Relaxed structures from a DFT study of O on C's site next to a vacancy of Si in SiC (P63mc)

They can include metastable forms and reference structures, such as a clean host or a free molecule. Learned potentials proposed many of the starting structures, and made any amorphous part.

A periodic cell (C199OSi199, charge -1, net moment 1 μB), relaxed in r2SCAN:
399
Lattice="15.3894 0 0 -7.6947 13.3276 0 0 0 20.1543" pbc="T T T"
Si -0.001 0 -0.001
Si 3.077 0 -0.002
Si 6.156 0 -0.002
Si 9.234 0 -0.001
Si 12.311 -0.001 -0.001
Si 7.696 2.665 -0.001
Si -0.002 5.332 -0.002
Si 3.077 5.332 -0.002
Si 6.155 5.332 -0.001
Si 9.235 5.332 -0.002
Si -4.616 7.996 0
Si -1.54 7.995 -0.001
Si 1.538 7.997 0
Si 4.616 7.996 -0.001
Si 7.695 7.997 0
Si -6.156 10.662 -0.001
Si -3.078 10.662 -0.002
Si 0 10.662 -0.001
Si 3.077 10.662 -0.001
Si 6.156 10.662 -0.001
C 0 0 1.89
C 3.078 0 1.888
C 6.156 0 1.889
C 9.234 0 1.891
C -1.539 2.665 1.89
C 1.538 2.664 1.889
C 4.617 2.666 1.888
C 7.695 2.665 1.889
C 10.773 2.664 1.89
C -3.078 5.329 1.889
C -0.001 5.33 1.889
C 3.078 5.331 1.888
C 6.155 5.331 1.888
C 9.234 5.33 1.889
C -4.615 7.995 1.891
C -1.54 7.995 1.891
C 1.539 7.996 1.889
C 4.617 7.996 1.889
C 7.695 7.996 1.89
C -6.156 10.662 1.889
C -3.078 10.663 1.887
C 0 10.662 1.888
C 3.078 10.661 1.889
C 6.156 10.661 1.889
C 4.617 13.326 1.89
Si -0.001 1.777 2.52
Si 3.078 1.777 2.519
Si 6.156 1.777 2.52
Si 9.235 1.777 2.52
Si 12.312 1.775 2.519
Si -1.54 4.442 2.521
Si 1.539 4.442 2.518
Si 4.617 4.443 2.52
Si 7.695 4.442 2.518
Si 10.774 4.442 2.521
Si -3.078 7.103 2.525
Si -0.001 7.108 2.522
Si 3.077 7.108 2.521
Si 6.156 7.108 2.521
Si 9.234 7.108 2.521
Si -4.616 9.773 2.519
Si -1.54 9.773 2.519
Si 1.538 9.772 2.521
Si 4.617 9.772 2.52
Si 7.696 9.772 2.521
Si -6.155 12.438 2.52
Si -3.078 12.439 2.519
Si -0.001 12.438 2.52
Si 3.077 12.437 2.52
Si 6.156 12.437 2.52
C -0.001 1.776 4.42
C 3.078 1.777 4.415
C 6.157 1.778 4.416
C 9.236 1.776 4.42
C 12.312 1.773 4.417
C -1.54 4.439 4.418
C 1.541 4.441 4.41
C 4.617 4.443 4.415
C 7.694 4.441 4.412
C 10.774 4.439 4.418
C -3.078 7.097 4.424
C -0.001 7.107 4.414
C 3.077 7.108 4.416
C 6.157 7.108 4.416
C 9.235 7.107 4.414
C -4.615 9.774 4.412
C -1.54 9.775 4.41
C 1.538 9.772 4.416
C 4.617 9.772 4.416
C 7.697 9.772 4.416
C -6.155 12.439 4.415
C -3.077 12.441 4.414
C 0 12.439 4.415
C 3.078 12.436 4.416
C 6.157 12.436 4.416
Si 3.079 0 5.04
Si 6.156 0 5.04
Si -1.54 2.665 5.037
Si 1.54 2.668 5.039
Si 4.617 2.667 5.039
Si 7.695 2.667 5.039
Si 10.775 2.665 5.036
Si 0.002 5.33 5.041
Si 3.077 5.331 5.041
Si 6.157 5.331 5.04
Si 9.233 5.33 5.037
Si -4.614 7.997 5.041
Si -1.541 7.997 5.044
Si 1.535 7.993 5.045
Si 4.616 7.994 5.041
Si 7.698 7.994 5.043
Si -6.152 10.66 5.04
Si -3.076 10.662 5.041
Si -0.002 10.659 5.042
Si 3.076 10.657 5.04
Si 6.157 10.658 5.04
Si -7.693 13.325 5.038
Si 1.538 13.324 5.038
Si 4.617 13.322 5.037
Si 12.313 5.321 5.058
C 3.078 0.002 6.928
C 6.157 0.003 6.928
C 1.537 2.665 6.928
C 4.618 2.667 6.928
C 7.7 2.666 6.929
C 10.779 2.659 6.943
C 13.845 2.659 6.942
C 0.001 5.323 6.912
C 3.077 5.331 6.927
C 6.159 5.331 6.927
C 9.236 5.327 6.916
C -4.61 7.999 6.916
C -1.547 8.002 6.913
C 1.534 7.993 6.931
C 4.617 7.995 6.929
C 7.7 7.994 6.931
C -6.153 10.661 6.927
C -3.077 10.667 6.927
C -0.001 10.661 6.927
C 3.077 10.658 6.928
C 6.158 10.658 6.928
C -7.693 13.325 6.927
C 1.539 13.325 6.927
C 4.618 13.32 6.928
C 12.316 5.306 6.975
Si 12.314 3.535 7.526
Si 1.54 0.89 7.559
Si 4.618 0.89 7.559
Si 7.696 0.889 7.559
Si 10.772 0.873 7.557
Si 13.853 0.874 7.557
Si -0.001 3.566 7.551
Si 3.077 3.558 7.559
Si 6.158 3.557 7.559
Si 9.237 3.564 7.552
Si -1.522 6.233 7.61
Si 1.529 6.214 7.571
Si 4.617 6.217 7.561
Si 7.703 6.216 7.565
Si 10.775 6.226 7.575
Si -3.074 8.883 7.561
Si -0.011 8.878 7.572
Si 3.073 8.878 7.562
Si 6.16 8.879 7.561
Si 9.244 8.881 7.566
Si 1.536 11.545 7.56
Si 4.617 11.54 7.559
Si 7.699 11.545 7.559
Si -4.614 11.551 7.561
Si -1.538 11.55 7.561
O 12.31 3.248 9.33
C -0.043 3.56 9.443
C 9.281 3.558 9.446
C -1.412 6.309 9.388
C 10.622 6.322 9.391
C 1.536 0.893 9.453
C 4.618 0.893 9.454
C 7.701 0.893 9.454
C 10.778 0.88 9.453
C 13.848 0.881 9.452
C 3.071 3.555 9.453
C 6.167 3.554 9.454
C 1.556 6.208 9.46
C 4.623 6.216 9.455
C 7.693 6.211 9.458
C -3.073 8.9 9.451
C 0.005 8.915 9.461
C 3.078 8.881 9.455
C 6.16 8.881 9.455
C 9.234 8.904 9.458
C 4.619 11.543 9.454
C -4.616 11.56 9.455
C -1.536 11.561 9.454
C 1.546 11.558 9.454
C 7.693 11.554 9.453
Si 3.078 0.004 10.077
Si 6.157 0.003 10.077
Si -1.519 2.635 10.075
Si 10.759 2.63 10.079
Si 1.523 2.672 10.076
Si 4.617 2.668 10.077
Si 7.709 2.667 10.079
Si 3.078 5.335 10.08
Si 6.159 5.333 10.082
Si 9.263 5.34 10.099
Si -0.052 5.366 10.072
Si -4.595 7.999 10.087
Si -1.543 7.965 10.067
Si 1.526 7.992 10.074
Si 4.618 7.994 10.077
Si 7.707 7.994 10.078
Si -6.153 10.668 10.08
Si -3.074 10.662 10.076
Si 0.003 10.667 10.079
Si 3.076 10.655 10.077
Si 6.159 10.656 10.078
Si -7.689 13.322 10.079
Si 1.537 13.322 10.08
Si 4.619 13.311 10.083
C 10.795 2.674 11.938
C 13.823 2.677 11.933
C -0.003 0.003 11.965
C 3.077 0.006 11.966
C 6.157 0.005 11.966
C 9.236 0.002 11.966
C 1.531 2.671 11.961
C 4.617 2.669 11.966
C 7.701 2.67 11.964
C -0.007 5.333 11.965
C 3.078 5.33 11.969
C 6.155 5.33 11.97
C 9.233 5.33 11.976
C -4.615 8.004 11.972
C -1.542 8 11.965
C 1.536 7.996 11.967
C 4.617 7.995 11.967
C 7.697 7.996 11.968
C -6.155 10.668 11.969
C -3.078 10.668 11.967
C 0 10.668 11.969
C 3.077 10.661 11.966
C 6.157 10.661 11.967
C 4.617 13.323 11.967
C 12.297 5.332 12.09
Si -0.011 1.787 12.583
Si 3.073 1.783 12.593
Si 6.158 1.781 12.595
Si 9.243 1.783 12.586
Si 12.311 1.778 12.594
Si 4.615 4.447 12.598
Si -1.591 4.484 12.568
Si 1.522 4.455 12.59
Si 7.702 4.451 12.599
Si 10.815 4.478 12.583
Si -3.078 7.063 12.574
Si -0.016 7.106 12.589
Si 3.072 7.109 12.594
Si 6.159 7.109 12.596
Si 9.246 7.108 12.595
Si -4.613 9.769 12.596
Si -1.541 9.763 12.591
Si 1.534 9.77 12.594
Si 4.616 9.771 12.596
Si 7.699 9.772 12.596
Si -6.155 12.442 12.597
Si -3.078 12.44 12.595
Si -0.001 12.439 12.598
Si 3.077 12.435 12.597
Si 6.156 12.436 12.597
C -0.006 1.78 14.481
C 3.076 1.78 14.49
C 6.156 1.78 14.491
C 9.237 1.778 14.483
C 12.31 1.78 14.488
C -1.523 4.431 14.496
C 1.54 4.445 14.49
C 4.616 4.444 14.494
C 7.689 4.443 14.495
C 10.748 4.428 14.505
C -3.079 7.131 14.503
C -0.004 7.108 14.493
C 3.077 7.11 14.492
C 6.156 7.109 14.493
C 9.236 7.108 14.496
C -4.618 9.78 14.495
C -1.539 9.779 14.493
C 1.538 9.774 14.492
C 4.617 9.774 14.492
C 7.695 9.774 14.493
C -6.157 12.443 14.493
C -3.078 12.443 14.492
C 0 12.442 14.493
C 3.078 12.439 14.492
C 6.155 12.439 14.492
Si -0.002 0.004 15.109
Si 3.077 0.003 15.112
Si 6.155 0.002 15.113
Si 9.234 0.002 15.111
Si 12.311 0.004 15.112
Si -1.538 2.677 15.113
Si 1.534 2.671 15.107
Si 4.616 2.668 15.112
Si 7.697 2.669 15.11
Si 10.768 2.674 15.117
Si -0.006 5.327 15.111
Si 3.074 5.332 15.112
Si 6.155 5.332 15.114
Si 9.235 5.326 15.117
Si 12.309 5.332 15.073
Si -4.609 7.998 15.115
Si -1.547 7.998 15.113
Si 1.532 7.994 15.112
Si 4.616 7.996 15.113
Si 7.7 7.994 15.114
Si -6.154 10.663 15.114
Si -3.077 10.662 15.112
Si -0.003 10.662 15.112
Si 3.076 10.661 15.113
Si 6.156 10.661 15.114
C -0.002 0.002 17.002
C 3.077 0.002 17.004
C 6.156 0.002 17.004
C 9.234 0.001 17.003
C 12.311 0 17.004
C 1.536 2.666 17.001
C 4.616 2.666 17.004
C 7.696 2.666 17.003
C 10.773 2.661 17.009
C 13.849 2.663 17.007
C -3.079 5.331 16.993
C 0.001 5.333 17.007
C 3.077 5.332 17.005
C 6.155 5.332 17.006
C 9.23 5.334 17.011
C -1.537 8 17.009
C 1.539 7.998 17.005
C 4.616 7.997 17.005
C 7.694 7.998 17.006
C 10.769 8 17.01
C -6.157 10.664 17.006
C -3.078 10.664 17.005
C 0 10.663 17.005
C 3.078 10.663 17.005
C 6.155 10.663 17.005
Si 1.537 0.89 17.631
Si 4.616 0.889 17.633
Si 7.695 0.889 17.633
Si 10.773 0.889 17.635
Si 13.849 0.891 17.634
Si -0.004 3.557 17.631
Si 3.075 3.555 17.631
Si 6.156 3.555 17.632
Si 9.236 3.556 17.633
Si 12.311 3.559 17.629
Si -1.544 6.219 17.628
Si 1.536 6.22 17.634
Si 4.616 6.22 17.634
Si 7.696 6.221 17.636
Si 10.776 6.219 17.629
Si -3.078 8.884 17.633
Si -0.002 8.884 17.635
Si 3.076 8.885 17.633
Si 6.156 8.885 17.634
Si 9.234 8.885 17.636
Si -4.617 11.551 17.633
Si -1.539 11.551 17.633
Si 1.538 11.551 17.633
Si 4.616 11.551 17.633
Si 7.695 11.552 17.633
C 1.538 0.889 19.529
C 4.617 0.889 19.53
C 7.695 0.888 19.53
C 10.773 0.887 19.533
C 13.85 0.887 19.532
C -0.001 3.554 19.531
C 3.077 3.554 19.53
C 6.156 3.554 19.53
C 9.234 3.554 19.532
C 12.311 3.554 19.53
C -1.54 6.219 19.53
C 1.539 6.22 19.532
C 4.616 6.22 19.531
C 7.694 6.22 19.533
C 10.773 6.219 19.531
C -3.078 8.886 19.532
C 0 8.886 19.533
C 3.078 8.885 19.531
C 6.155 8.885 19.531
C 9.233 8.886 19.534
C -4.617 11.551 19.53
C -1.539 11.551 19.53
C 1.539 11.551 19.531
C 4.617 11.55 19.531
C 7.694 11.551 19.53
Si -1.54 2.666 20.152
Si 1.537 2.666 20.152
Si 4.616 2.666 20.152
Si 10.773 2.666 20.152
Si -3.078 5.331 20.152
